Relaxed point defects in HfMo7 (C2/m)

Each is one defect in a periodic cell, named by the atoms that it adds and removes. Nearby atoms may have rearranged, and its site needn't be the most stable one. Unless it was free, the lattice is the bulk crystal's, which may come from another functional.

Ag in place of one Mo atom (AgHf6Mo41), relaxed in r2SCAN:
48
Lattice="6.4436 -4.4994 5.1984 8.2859 4.4994 0.0025 -1.8423 8.9988 5.1959" pbc="T T T"
Hf 0 0 0
Mo 3.697 2.205 1.309
Mo 0.913 2.317 1.325
Mo 6.46 2.296 1.317
Mo 1.851 -0.005 2.609
Mo 4.602 -0.002 2.608
Mo 7.365 0 2.6
Ag -0.921 4.499 2.598
Mo 1.909 4.497 2.592
Mo 4.605 4.494 2.598
Mo 7.363 4.492 2.6
Mo 5.507 -2.208 3.882
Mo 5.503 2.206 3.885
Mo 11.035 2.214 3.895
Mo 2.744 2.28 3.893
Mo 8.274 2.297 3.887
Mo 2.741 6.707 3.89
Mo 8.277 6.651 3.908
Mo -0.015 6.849 3.904
Mo 5.526 6.819 3.876
Mo 6.472 -0.001 5.145
Hf 3.702 0.001 5.226
Hf 9.213 0.001 5.195
Mo 11.972 -0.023 5.18
Hf 0.899 4.499 5.168
Mo 3.68 4.524 5.185
Hf 6.444 4.499 5.198
Mo 9.208 4.475 5.212
Mo 0.915 9.022 5.217
Hf 3.674 8.998 5.202
Mo 6.415 9 5.252
Mo 12.902 2.15 6.493
Mo 7.361 2.179 6.521
Mo 4.611 2.347 6.489
Mo 10.146 2.292 6.507
Mo 4.613 6.702 6.51
Mo 10.143 6.719 6.504
Mo 1.852 6.785 6.502
Mo 7.384 6.793 6.512
Mo 7.38 11.207 6.514
Mo 2.75 4.505 7.785
Mo 5.524 4.507 7.797
Mo 8.282 4.505 7.799
Mo 10.978 4.502 7.805
Mo 8.286 9.001 7.789
Mo 6.427 6.703 9.08
Mo 11.974 6.682 9.072
Mo 9.19 6.794 9.088
